Relaxed surfaces of Cu3TiO4 (P2/m)

Miller indices refer to the conventional cell with roughly a = 5.5 Å, b = 3.0 Å, c = 6.0 Å, beta = 108.8°. A slab's termination, or an adsorbate's site, needn't be the most stable one. Unless it was free, the lattice is the bulk crystal's, which may come from another functional.

A (201) slab (60 Cu, 80 O and 20 Ti atoms, net moment 0.8 μB), relaxed in r2SCAN+U with the first 64 atoms held:
160
Lattice="11.8457 0 0 2.9347 14.6754 0 0 0 24.3908" pbc="T T F"
O 1.463 5.779 10.333
O 4.441 5.779 10.333
O 7.386 5.779 10.333
O 10.364 5.779 10.333
O 2.943 10.518 10.39
O 5.905 10.526 10.4
O 8.866 10.518 10.39
O 11.827 10.526 10.4
Ti 5.914 4.515 10.546
Ti 11.837 4.515 10.546
Ti 2.953 4.559 10.49
Ti 8.875 4.559 10.49
Cu 4.407 11.875 10.518
Cu 7.394 11.874 10.518
Cu 10.33 11.875 10.518
Cu 13.317 11.874 10.518
O 2.935 13.231 10.647
O 5.897 13.224 10.636
O 8.858 13.231 10.647
O 11.82 13.224 10.636
O 1.481 3.296 10.704
O 4.425 3.296 10.704
O 7.404 3.296 10.704
O 10.348 3.296 10.704
Cu 1.476 1.736 11.574
Cu 4.438 1.736 11.574
Cu 7.399 1.736 11.574
Cu 10.361 1.736 11.574
Cu 2.944 9.074 11.574
Cu 5.905 9.074 11.574
Cu 8.867 9.074 11.574
Cu 11.828 9.074 11.574
O 1.472 0.177 12.445
O 4.451 0.177 12.445
O 7.395 0.177 12.445
O 10.373 0.177 12.445
O 2.952 4.917 12.502
O 5.914 4.925 12.513
O 8.875 4.917 12.502
O 11.836 4.925 12.513
Cu 1.48 6.273 12.631
Cu 4.416 6.274 12.63
Cu 7.403 6.273 12.631
Cu 10.339 6.274 12.63
Ti 5.896 13.633 12.603
Ti 11.819 13.633 12.603
O 5.906 7.623 12.748
O 11.829 7.623 12.748
Ti 2.935 13.589 12.659
Ti 8.858 13.589 12.659
O 2.944 7.63 12.759
O 8.867 7.63 12.759
O 4.425 12.37 12.816
O 7.369 12.37 12.816
O 10.348 12.37 12.816
O 13.292 12.37 12.816
Cu 2.953 3.473 13.687
Cu 5.914 3.473 13.687
Cu 8.876 3.473 13.687
Cu 11.837 3.473 13.687
Cu 4.42 10.811 13.687
Cu 7.382 10.811 13.687
Cu 10.343 10.811 13.687
Cu 13.304 10.811 13.687
Cu 5.146 5.47 7.808
Cu 9.624 5.467 7.766
Cu 2.688 5.634 7.777
Cu 12.048 5.62 7.766
O 4.434 11.278 7.916
O 7.382 11.261 7.918
O 10.335 11.284 7.921
O 13.305 11.305 7.917
Cu 4.523 13.136 8.192
Cu 7.295 13.123 8.199
Cu 10.426 13.144 8.186
Cu 13.188 13.16 8.183
O 5.931 1.333 8.302
O 11.841 1.319 8.296
O 2.963 1.373 8.359
O 8.87 1.38 8.361
Cu 1.458 2.557 8.416
Cu 4.462 2.56 8.416
Cu 7.382 2.599 8.393
Cu 10.376 2.56 8.418
O 4.407 8.887 8.407
O 7.383 8.874 8.424
O 10.359 8.89 8.407
O 13.308 8.913 8.415
O 2.956 3.938 8.546
O 5.906 3.947 8.556
O 11.85 3.925 8.555
O 8.884 3.952 8.551
Ti 5.902 10.132 8.574
Ti 8.868 10.139 8.56
Ti 2.935 10.163 8.554
Ti 11.83 10.15 8.57
Cu 4.338 7.267 9.247
Cu 10.453 7.252 9.22
Cu 13.296 7.261 9.216
Cu 7.381 7.317 9.365
Cu 2.935 14.617 9.424
Cu 8.861 14.624 9.425
Cu 5.905 14.661 9.464
Cu 11.805 14.67 9.469
O 4.421 9.187 14.384
O 7.39 9.194 14.409
O 10.345 9.187 14.384
O 13.313 9.195 14.412
O 2.938 13.995 14.614
O 5.891 13.992 14.599
O 8.864 13.996 14.615
O 11.813 13.994 14.6
Cu 1.486 0.62 14.821
Cu 4.432 0.608 14.83
Cu 7.41 0.621 14.818
Cu 10.354 0.61 14.83
O 2.958 2 14.842
O 5.917 1.993 14.838
O 8.88 2 14.842
O 11.839 1.993 14.839
Ti 2.949 8.036 14.881
Ti 5.903 8.041 14.859
Ti 8.871 8.034 14.877
Ti 11.826 8.041 14.861
O 4.427 6.757 15.03
O 10.35 6.756 15.03
O 1.462 6.78 15.082
O 7.385 6.78 15.084
Cu 3.03 12.514 15.719
Cu 5.812 12.518 15.712
Cu 8.951 12.514 15.719
Cu 11.732 12.519 15.712
Cu 1.467 5.183 15.91
Cu 4.434 5.175 15.891
Cu 7.39 5.184 15.911
Cu 10.356 5.175 15.892
O 2.989 8.779 16.615
O 5.863 8.784 16.603
O 8.911 8.78 16.612
O 11.783 8.782 16.604
Ti 2.957 2.333 16.722
Ti 5.918 2.333 16.716
Ti 8.879 2.333 16.724
Ti 11.84 2.333 16.716
O 1.474 3.652 16.833
O 4.437 3.653 16.834
O 7.397 3.652 16.834
O 10.359 3.653 16.835
Cu 4.426 9.999 16.79
Cu 7.385 10.017 16.802
Cu 10.347 9.997 16.788
Cu 13.308 10.017 16.804
O 2.999 11.196 16.917
O 5.85 11.199 16.91
O 8.921 11.194 16.915
O 11.77 11.198 16.906
O 1.475 1.246 17.149
O 4.437 1.243 17.143
O 7.398 1.246 17.15
O 10.359 1.243 17.144

A (112) slab (24 Cu, 32 O and 8 Ti atoms), relaxed in r2SCAN+U with the first 24 atoms held:
64
Lattice="6.215 0 0 1.1241 8.3522 0 0 0 28.4503" pbc="T T F"
Cu 0.956 6.342 11.764
Ti 4.062 6.329 11.799
O 4.201 8.258 12.067
O 7.048 8.297 12.253
Cu 1.103 3.131 12.655
Cu 4.211 3.131 12.655
O 2.497 6.318 13.058
O 5.344 6.357 13.243
Cu 2.375 8.273 13.547
Ti 5.483 8.285 13.511
O 4.492 1.831 13.846
O 1.105 1.863 14.027
Cu 2.51 5.045 14.424
Cu 5.618 5.045 14.424
O 3.915 8.228 14.821
O 6.743 8.259 15.001
Cu 2.646 1.817 15.301
Ti 5.752 1.805 15.336
O 5.891 3.734 15.604
O 2.523 3.772 15.79
Cu 3.917 6.959 16.192
Cu 7.025 6.959 16.192
O 4.187 1.793 16.595
O 0.819 1.832 16.78
O 5.997 7.405 7.245
Cu 3.321 0.04 7.431
O 1.682 0.836 7.72
Cu 0.984 5.951 7.661
Cu 4.817 5.992 7.776
O 1.595 4.277 8.2
Ti 1.3 2.43 8.573
O 4.329 4.552 8.763
Cu 2.583 7.785 8.985
Cu 6.095 7.544 9.215
O 6 2.416 9.556
O 2.673 2.586 9.75
Ti 2.823 4.562 9.778
Cu 5.8 4.366 10.08
O 2.808 6.444 10.245
O 5.647 6.353 10.603
Cu 5.947 1.127 10.852
Cu 2.905 1.263 10.921
O 1.123 4.389 11.245
O 3.903 4.439 11.436
Ti 0.988 3.805 17.046
Cu 4.021 3.772 17.069
O 1.106 5.619 17.383
O 3.851 5.659 17.591
Cu 1.135 0.467 17.86
Cu 4.092 0.523 17.865
O 5.531 3.696 18.316
O 2.109 3.611 18.699
Cu 5.366 5.595 18.794
O 2.322 7.509 19.064
O 5.248 7.552 19.11
Ti 2.226 5.462 19.186
Cu 5.473 2.312 19.499
Cu 2.331 2.172 19.838
O 6.854 5.745 20.057
Ti 3.769 7.665 20.235
Cu 6.891 7.678 20.241
O 3.414 5.84 20.557
O 5.611 1.044 20.671
O 2.455 0.838 21.061

A (10-2) slab (48 Cu, 64 O and 16 Ti atoms, net moment 0.7 μB), relaxed in r2SCAN+U with the first 48 atoms held:
128
Lattice="10.6463 0 0 -0.0091 11.8457 0 0 0 26.3463" pbc="T T F"
O 7.812 0.024 11.786
O 7.798 2.986 11.792
O 7.807 5.947 11.786
O 7.793 8.909 11.792
Ti 5.809 0.023 11.944
Cu 0.46 1.503 11.918
Ti 5.757 2.984 11.893
Cu 0.458 4.465 11.918
Ti 5.805 5.946 11.944
Cu 0.456 7.426 11.918
Ti 5.753 8.907 11.893
Cu 0.453 10.388 11.918
O 3.769 0.021 12.045
O 3.764 5.944 12.045
O 3.755 2.983 12.051
O 3.75 8.906 12.051
O 5.811 1.513 13.173
O 5.809 4.457 13.173
O 5.806 7.435 13.173
O 5.804 10.38 13.173
Cu 8.793 0.025 13.374
Cu 3.469 1.493 13.374
Cu 8.791 2.987 13.374
Cu 3.467 4.48 13.374
Cu 8.788 5.948 13.374
Cu 3.464 7.416 13.374
Cu 8.786 8.91 13.374
Cu 3.462 10.403 13.374
O 1.127 1.517 13.575
O 1.124 4.461 13.575
O 1.122 7.44 13.575
O 1.12 10.384 13.575
O 3.171 0.029 14.703
O 3.18 2.99 14.697
O 3.166 5.952 14.703
O 3.176 8.913 14.697
Ti 1.13 0.028 14.804
Cu 6.477 1.509 14.83
Cu 6.475 4.47 14.83
Ti 1.126 5.951 14.804
Cu 6.473 7.431 14.83
Cu 6.47 10.393 14.83
Ti 1.178 2.989 14.855
Ti 1.173 8.912 14.855
O 9.774 0.027 14.962
O 9.784 2.988 14.956
O 9.77 5.95 14.962
O 9.779 8.911 14.956
O 10.519 4.242 7.637
O 10.44 1.284 7.711
O 10.463 7.284 7.741
O 10.493 10.107 7.694
O 5.008 10.023 7.883
O 5.175 4.227 8.018
Cu 6.795 10.667 8.139
Cu 3.314 10.631 8.322
Cu 7.079 3.867 8.366
Cu 3.358 4.661 8.41
Cu 3.002 1.296 8.595
Cu 7.425 1.292 8.629
Cu 3.238 7.183 8.614
Ti 0.017 2.791 8.744
Ti 10.471 5.694 8.714
Cu 7.799 7.232 8.741
Ti 10.451 11.599 8.729
Ti 0.286 8.708 8.789
O 2.171 8.784 8.752
O 1.945 2.864 8.863
O 8.437 5.538 8.901
O 1.894 5.761 8.895
O 7.357 8.956 8.907
O 8.329 11.5 8.853
O 1.811 11.586 8.927
Cu 5.117 2.61 9.024
Cu 5.36 8.509 8.978
O 8.491 2.821 9.145
Cu 5.325 5.898 9.156
Cu 5.056 0.089 9.266
O 10.456 1.252 10.235
O 10.497 4.315 10.212
O 10.507 7.294 10.209
O 10.382 10.146 10.226
Cu 8.17 10.25 10.405
Cu 2.757 2.986 10.514
Cu 8.312 4.445 10.537
Cu 2.84 8.897 10.479
O 5.658 1.506 10.561
Cu 2.651 5.784 10.605
O 5.627 7.38 10.567
Cu 2.645 11.684 10.602
O 5.75 4.47 10.702
O 5.679 10.422 10.695
Cu 8.682 1.604 10.866
Cu 8.805 7.5 11.037
Cu 8.969 1.388 16.018
Cu 4.567 5.673 16.019
Cu 8.971 7.316 16.021
Cu 4.563 11.598 16.019
O 1.21 1.529 16.104
O 1.136 4.433 16.12
Cu 9.327 4.403 16.115
O 1.205 7.452 16.105
Cu 9.323 10.324 16.116
O 1.131 10.356 16.119
Cu 4.032 2.929 16.29
Cu 4.028 8.852 16.291
O 7.2 2.065 16.445
O 7.193 7.985 16.446
O 6.258 5.025 16.562
O 6.253 10.95 16.562
Cu 2.622 1.162 17.258
Cu 2.53 4.694 17.301
O 8.907 5.787 17.325
Cu 2.617 7.084 17.259
Cu 2.525 10.617 17.301
O 8.902 11.709 17.325
O 3.827 5.845 17.828
O 3.822 11.768 17.828
O 4.646 2.783 17.948
O 4.64 8.706 17.948
Ti 6.391 2.474 18.097
Ti 7.283 5.438 18.058
Ti 6.385 8.395 18.097
Ti 7.277 11.36 18.058
O 7.312 3.84 18.901
O 7.306 9.762 18.9
O 6.692 0.928 19.01
O 6.687 6.851 19.011

A (11-1) slab with OH added as an adsorbate (36 Cu, 1 H, 49 O and 12 Ti atoms, net moment 3 μB), relaxed in r2SCAN+U with the first 32 atoms held:
98
Lattice="11.8304 0 0 -0.004 12.4463 0 0 0 20.9906" pbc="T T F"
O 9.337 1.572 6.191
O 3.367 1.819 6.2
O 3.366 4.831 6.227
O 9.241 4.801 6.233
O 9.335 7.796 6.191
O 3.365 8.041 6.2
O 9.24 11.024 6.233
O 3.363 11.054 6.228
Cu 2.203 0.183 6.655
Cu 8.182 3.18 6.682
Cu 2.201 6.407 6.655
Cu 8.18 9.402 6.68
Ti 8.366 0.125 6.798
Cu 5.137 1.73 6.784
Cu 11.032 1.772 6.836
Ti 2.44 3.321 6.785
Cu 11.017 4.758 6.807
Ti 8.362 6.349 6.799
Cu 5.134 7.95 6.782
Cu 11.03 7.996 6.836
Ti 2.437 9.544 6.785
Cu 11.014 10.98 6.809
Cu 5.058 5.008 6.886
Cu 5.055 11.233 6.886
O 6.953 1.692 7.146
O 6.95 7.913 7.142
O 0.995 4.787 7.154
O 0.992 11.011 7.156
O 0.98 1.86 7.266
O 6.83 5.058 7.331
O 0.977 8.084 7.268
O 6.828 11.281 7.331
O 8.659 0.033 8.629
O 2.75 3.174 8.607
O 8.656 6.26 8.628
O 2.727 9.381 8.616
O 2.598 0.31 8.863
O 8.485 3.416 8.883
O 2.612 6.496 8.868
O 8.516 9.648 8.905
Cu 4.396 0.308 9.222
Cu 10.315 0.286 9.195
Ti 1.452 1.844 9.234
Cu 7.362 1.838 9.234
Cu 4.399 3.352 9.225
Cu 10.292 3.395 9.201
Cu 1.433 4.915 9.212
Ti 7.326 4.965 9.241
Cu 4.41 6.517 9.215
Cu 10.324 6.453 9.176
Ti 1.493 8.004 9.241
Cu 7.37 8.067 9.236
Cu 4.398 9.587 9.173
Cu 1.438 11.172 9.221
Ti 7.324 11.18 9.235
Cu 10.322 9.612 9.31
O 0.266 3.36 9.517
O 6.197 0.289 9.584
O 6.202 6.515 9.586
O 0.299 9.592 9.747
O 0.133 0.535 9.787
O 6.047 3.607 9.821
O 0.147 6.689 9.753
O 6.033 9.829 9.811
O 1.877 1.865 11.196
O 7.769 4.944 11.232
O 1.899 7.909 11.153
O 7.732 11.172 11.237
O 1.867 11.389 11.207
O 7.766 1.968 11.343
O 1.853 5.012 11.284
O 7.734 8.182 11.327
Ti 0.411 0.322 11.618
Cu 3.668 1.849 11.594
Ti 6.324 3.428 11.649
Cu 9.57 4.914 11.586
Ti 0.401 6.503 11.593
Cu 3.65 7.976 11.649
Cu 9.535 8.098 11.641
Ti 6.286 9.657 11.647
Cu 9.528 11.195 11.564
Cu 9.573 1.936 11.674
Cu 0.651 3.444 11.746
Cu 3.651 4.994 11.658
Cu 3.631 11.336 11.655
Cu 6.54 0.353 11.774
Cu 6.542 6.574 11.78
Cu 0.679 9.678 11.757
O 11.301 4.994 12.142
O 11.25 11.299 12.076
O 11.341 1.848 12.205
O 5.384 1.924 12.197
O 5.408 4.946 12.227
O 11.285 7.975 12.157
O 5.369 8.149 12.206
O 5.377 11.173 12.219
O 1.541 9.696 13.394
H 0.951 9.373 14.083

A (11-1) slab with O2H added as an adsorbate (36 Cu, 1 H, 50 O and 12 Ti atoms, net moment 1 μB), relaxed in r2SCAN+U with the first 32 atoms held:
99
Lattice="11.8304 0 0 -0.004 12.4463 0 0 0 20.9906" pbc="T T F"
O 9.337 1.572 6.191
O 3.367 1.819 6.2
O 3.366 4.831 6.227
O 9.241 4.801 6.233
O 9.335 7.796 6.191
O 3.365 8.041 6.2
O 9.24 11.024 6.233
O 3.363 11.054 6.228
Cu 2.203 0.183 6.655
Cu 8.182 3.18 6.682
Cu 2.201 6.407 6.655
Cu 8.18 9.402 6.68
Ti 8.366 0.125 6.798
Cu 5.137 1.73 6.784
Cu 11.032 1.772 6.836
Ti 2.44 3.321 6.785
Cu 11.017 4.758 6.807
Ti 8.362 6.349 6.799
Cu 5.134 7.95 6.782
Cu 11.03 7.996 6.836
Ti 2.437 9.544 6.785
Cu 11.014 10.98 6.809
Cu 5.058 5.008 6.886
Cu 5.055 11.233 6.886
O 6.953 1.692 7.146
O 6.95 7.913 7.142
O 0.995 4.787 7.154
O 0.992 11.011 7.156
O 0.98 1.86 7.266
O 6.83 5.058 7.331
O 0.977 8.084 7.268
O 6.828 11.281 7.331
O 8.647 0.038 8.63
O 2.749 3.154 8.607
O 8.671 6.26 8.624
O 2.722 9.4 8.624
O 2.649 6.459 8.804
O 2.567 0.282 8.907
O 8.476 3.417 8.881
O 8.525 9.67 8.914
Cu 4.367 0.28 9.242
Cu 10.293 0.294 9.217
Ti 1.439 1.841 9.24
Cu 7.337 1.844 9.226
Cu 4.386 3.403 9.229
Cu 10.282 3.39 9.195
Cu 1.421 4.903 9.191
Ti 7.339 4.972 9.246
Cu 4.446 6.508 9.184
Cu 10.342 6.493 9.153
Ti 1.594 7.954 9.249
Cu 7.396 8.079 9.246
Cu 4.395 9.578 9.185
Cu 1.393 11.176 9.246
Ti 7.314 11.187 9.229
Cu 10.328 9.632 9.338
O 0.255 3.356 9.508
O 6.173 0.29 9.574
O 6.228 6.53 9.588
O 0.166 6.723 9.729
O 0.105 0.557 9.812
O 6.038 3.633 9.817
O 0.298 9.619 9.791
O 6.034 9.824 9.807
O 2.006 7.773 11.106
O 1.86 1.877 11.212
O 1.848 5.01 11.237
O 7.771 4.958 11.238
O 7.725 1.993 11.322
O 7.772 8.207 11.314
O 7.681 11.198 11.251
O 1.728 11.311 11.308
Cu 3.642 1.865 11.609
Ti 6.3 3.434 11.644
Cu 3.652 4.996 11.629
Cu 9.573 4.98 11.601
Ti 0.437 6.574 11.568
Cu 3.751 7.907 11.592
Cu 9.586 8.194 11.589
Ti 6.288 9.672 11.645
Ti 0.304 0.464 11.67
Cu 9.527 2.066 11.655
Cu 0.642 3.529 11.734
Cu 0.667 9.728 11.706
Cu 3.538 11.28 11.686
Cu 9.436 11.393 11.675
Cu 6.489 0.355 11.763
Cu 6.579 6.58 11.783
O 11.306 5.108 12.15
O 11.361 8.128 12.061
O 5.358 1.927 12.199
O 11.29 2.045 12.198
O 5.402 4.956 12.23
O 5.43 8.138 12.234
O 5.313 11.156 12.204
O 11.088 11.644 12.311
O 1.265 9.535 13.447
O 2.586 9.986 13.62
H 2.472 10.778 14.169

A (11-1) slab with O2H added as an adsorbate (36 Cu, 1 H, 50 O and 12 Ti atoms, net moment 1 μB), relaxed in r2SCAN+U with the first 32 atoms held:
99
Lattice="11.8304 0 0 -0.004 12.4463 0 0 0 20.9906" pbc="T T F"
O 9.337 1.572 6.191
O 3.367 1.819 6.2
O 3.366 4.831 6.227
O 9.241 4.801 6.233
O 9.335 7.796 6.191
O 3.365 8.041 6.2
O 9.24 11.024 6.233
O 3.363 11.054 6.228
Cu 2.203 0.183 6.655
Cu 8.182 3.18 6.682
Cu 2.201 6.407 6.655
Cu 8.18 9.402 6.68
Ti 8.366 0.125 6.798
Cu 5.137 1.73 6.784
Cu 11.032 1.772 6.836
Ti 2.44 3.321 6.785
Cu 11.017 4.758 6.807
Ti 8.362 6.349 6.799
Cu 5.134 7.95 6.782
Cu 11.03 7.996 6.836
Ti 2.437 9.544 6.785
Cu 11.014 10.98 6.809
Cu 5.058 5.008 6.886
Cu 5.055 11.233 6.886
O 6.953 1.692 7.146
O 6.95 7.913 7.142
O 0.995 4.787 7.154
O 0.992 11.011 7.156
O 0.98 1.86 7.266
O 6.83 5.058 7.331
O 0.977 8.084 7.268
O 6.828 11.281 7.331
O 8.654 0.037 8.628
O 2.746 3.155 8.607
O 8.667 6.262 8.625
O 2.723 9.398 8.623
O 2.651 6.46 8.809
O 2.57 0.285 8.898
O 8.476 3.421 8.88
O 8.529 9.671 8.916
Cu 10.343 6.479 9.14
Cu 4.373 0.29 9.227
Cu 10.301 0.293 9.222
Ti 1.434 1.839 9.242
Cu 7.341 1.846 9.228
Cu 4.388 3.388 9.224
Cu 10.281 3.391 9.195
Cu 1.424 4.901 9.19
Ti 7.334 4.973 9.244
Cu 4.446 6.514 9.193
Cu 7.398 8.08 9.244
Cu 4.399 9.574 9.174
Cu 1.4 11.177 9.243
Ti 7.318 11.19 9.228
Ti 1.594 7.953 9.251
Cu 10.332 9.638 9.343
O 0.252 3.354 9.507
O 6.177 0.292 9.572
O 6.229 6.535 9.591
O 0.166 6.716 9.717
O 0.113 0.548 9.828
O 6.035 3.636 9.818
O 0.304 9.618 9.796
O 6.036 9.823 9.801
O 1.984 7.781 11.11
O 1.868 1.889 11.206
O 1.843 5.014 11.236
O 7.767 4.96 11.239
O 7.73 1.995 11.317
O 7.766 8.213 11.32
O 7.674 11.197 11.25
O 1.755 11.318 11.299
Cu 3.65 1.876 11.606
Ti 6.302 3.443 11.645
Cu 3.646 5.007 11.63
Cu 9.568 4.968 11.597
Ti 0.422 6.561 11.557
Cu 3.724 7.924 11.63
Cu 9.58 8.195 11.594
Ti 6.288 9.67 11.637
Cu 3.568 11.327 11.605
Ti 0.325 0.45 11.688
Cu 9.532 2.058 11.655
Cu 0.644 3.519 11.735
Cu 0.666 9.73 11.708
Cu 9.433 11.372 11.661
Cu 6.49 0.362 11.762
Cu 6.571 6.585 11.786
O 11.3 5.092 12.144
O 11.356 8.118 12.053
O 5.365 1.934 12.201
O 11.297 2.025 12.201
O 5.397 4.963 12.226
O 5.42 8.148 12.241
O 5.306 11.16 12.197
O 11.094 11.617 12.272
O 1.181 9.759 13.474
O 2.502 9.307 13.592
H 3.022 10.13 13.643

A (11-1) slab with OH added as an adsorbate (36 Cu, 1 H, 49 O and 12 Ti atoms, net moment 3 μB), relaxed in r2SCAN+U with the first 32 atoms held:
98
Lattice="11.8304 0 0 -0.004 12.4463 0 0 0 20.9906" pbc="T T F"
O 9.337 1.572 6.191
O 3.367 1.819 6.2
O 3.366 4.831 6.227
O 9.241 4.801 6.233
O 9.335 7.796 6.191
O 3.365 8.041 6.2
O 9.24 11.024 6.233
O 3.363 11.054 6.228
Cu 2.203 0.183 6.655
Cu 8.182 3.18 6.682
Cu 2.201 6.407 6.655
Cu 8.18 9.402 6.68
Ti 8.366 0.125 6.798
Cu 5.137 1.73 6.784
Cu 11.032 1.772 6.836
Ti 2.44 3.321 6.785
Cu 11.017 4.758 6.807
Ti 8.362 6.349 6.799
Cu 5.134 7.95 6.782
Cu 11.03 7.996 6.836
Ti 2.437 9.544 6.785
Cu 11.014 10.98 6.809
Cu 5.058 5.008 6.886
Cu 5.055 11.233 6.886
O 6.953 1.692 7.146
O 6.95 7.913 7.142
O 0.995 4.787 7.154
O 0.992 11.011 7.156
O 0.98 1.86 7.266
O 6.83 5.058 7.331
O 0.977 8.084 7.268
O 6.828 11.281 7.331
O 8.721 0.019 8.626
O 8.697 6.254 8.629
O 2.683 9.441 8.644
O 2.661 3.271 8.655
O 2.636 0.359 8.873
O 8.476 3.415 8.869
O 2.615 6.482 8.896
O 8.463 9.621 8.866
Cu 4.419 0.358 9.189
Cu 7.351 1.838 9.212
Cu 4.346 3.385 9.216
Cu 10.286 3.388 9.21
Cu 1.44 4.905 9.205
Ti 7.321 4.967 9.231
Cu 10.39 6.333 9.211
Cu 4.41 6.535 9.21
Cu 7.36 8.05 9.226
Cu 10.249 9.509 9.207
Cu 4.362 9.572 9.231
Cu 1.413 11.145 9.209
Ti 7.347 11.192 9.237
Cu 10.357 0.302 9.319
Ti 1.373 1.786 9.284
Ti 1.431 8.004 9.262
O 0.199 9.44 9.512
O 6.207 0.282 9.569
O 0.25 3.381 9.579
O 6.204 6.515 9.581
O 0.242 0.343 9.824
O 6.002 3.636 9.81
O 0.254 6.461 9.816
O 6.036 9.83 9.786
O 1.861 11.117 11.137
O 1.886 1.95 11.166
O 7.752 4.932 11.208
O 1.881 8.055 11.174
O 7.774 11.149 11.22
O 7.732 1.948 11.273
O 7.776 8.171 11.322
Cu 9.546 1.891 11.54
Cu 3.654 1.937 11.636
Ti 6.3 3.421 11.632
Cu 9.531 4.856 11.564
Cu 3.674 8.063 11.575
Cu 9.59 8.102 11.639
Ti 6.318 9.64 11.614
Cu 3.643 11.127 11.577
Cu 9.583 11.111 11.566
Ti 0.435 6.387 11.712
Cu 0.638 9.603 11.705
Cu 6.527 0.338 11.756
Cu 0.639 3.412 11.799
Cu 6.573 6.566 11.785
Ti 0.541 0.245 11.923
O 1.883 5.164 11.856
Cu 3.685 5.058 11.986
O 11.282 1.768 12.082
O 11.312 11.179 12.139
O 5.382 1.919 12.203
O 11.231 4.923 12.151
O 11.352 7.97 12.184
O 5.394 8.134 12.18
O 5.389 11.147 12.192
O 5.479 4.949 12.31
O 1.581 0.331 13.445
H 1.713 12.017 14.015

A (11-1) slab with OH added as an adsorbate (36 Cu, 1 H, 49 O and 12 Ti atoms, net moment 1 μB), relaxed in r2SCAN+U with the first 32 atoms held:
98
Lattice="11.8304 0 0 -0.004 12.4463 0 0 0 20.9906" pbc="T T F"
O 9.337 1.572 6.191
O 3.367 1.819 6.2
O 3.366 4.831 6.227
O 9.241 4.801 6.233
O 9.335 7.796 6.191
O 3.365 8.041 6.2
O 9.24 11.024 6.233
O 3.363 11.054 6.228
Cu 2.203 0.183 6.655
Cu 8.182 3.18 6.682
Cu 2.201 6.407 6.655
Cu 8.18 9.402 6.68
Ti 8.366 0.125 6.798
Cu 5.137 1.73 6.784
Cu 11.032 1.772 6.836
Ti 2.44 3.321 6.785
Cu 11.017 4.758 6.807
Ti 8.362 6.349 6.799
Cu 5.134 7.95 6.782
Cu 11.03 7.996 6.836
Ti 2.437 9.544 6.785
Cu 11.014 10.98 6.809
Cu 5.058 5.008 6.886
Cu 5.055 11.233 6.886
O 6.953 1.692 7.146
O 6.95 7.913 7.142
O 0.995 4.787 7.154
O 0.992 11.011 7.156
O 0.98 1.86 7.266
O 6.83 5.058 7.331
O 0.977 8.084 7.268
O 6.828 11.281 7.331
O 8.718 0.023 8.627
O 2.717 3.149 8.606
O 8.647 6.261 8.631
O 2.675 9.491 8.651
O 2.625 0.301 8.867
O 8.467 3.421 8.872
O 2.578 6.527 8.884
O 8.462 9.621 8.871
Cu 4.409 0.324 9.189
Cu 7.347 1.834 9.212
Cu 4.363 3.335 9.227
Cu 10.277 3.365 9.171
Cu 1.427 4.913 9.201
Ti 7.306 4.963 9.232
Cu 4.375 6.539 9.226
Cu 10.293 6.503 9.227
Ti 1.427 8.051 9.241
Cu 7.333 8.057 9.223
Cu 4.361 9.604 9.22
Cu 10.257 9.566 9.212
Cu 1.412 11.163 9.229
Ti 7.35 11.196 9.243
Cu 10.367 0.264 9.301
Ti 1.372 1.777 9.254
O 0.244 3.345 9.503
O 0.218 9.535 9.519
O 6.201 0.274 9.567
O 6.174 6.512 9.577
O 0.249 0.315 9.815
O 6.015 3.621 9.805
O 0.131 6.696 9.783
O 6.03 9.836 9.792
O 1.882 1.922 11.145
O 7.74 4.933 11.233
O 1.845 8.034 11.204
O 1.872 11.139 11.184
O 7.771 11.152 11.222
O 7.724 1.94 11.267
O 1.82 5.057 11.299
O 7.744 8.174 11.326
Cu 9.539 1.892 11.53
Cu 3.653 1.915 11.611
Ti 6.283 3.437 11.632
Cu 9.536 4.93 11.587
Ti 0.376 6.495 11.613
Cu 3.642 8.065 11.581
Ti 6.307 9.643 11.618
Cu 3.651 11.15 11.605
Cu 9.579 11.136 11.571
Cu 0.618 3.429 11.708
Cu 3.621 5.011 11.654
Cu 9.551 8.117 11.657
Cu 0.621 9.646 11.714
Cu 6.529 0.348 11.758
Cu 6.527 6.57 11.768
Ti 0.546 0.286 11.931
O 11.283 1.808 12.054
O 11.266 4.991 12.138
O 11.305 11.222 12.145
O 5.376 1.928 12.203
O 5.376 4.953 12.218
O 11.313 8.019 12.204
O 5.361 8.147 12.174
O 5.398 11.163 12.207
O 1.546 0.374 13.476
H 1.692 12.066 14.052
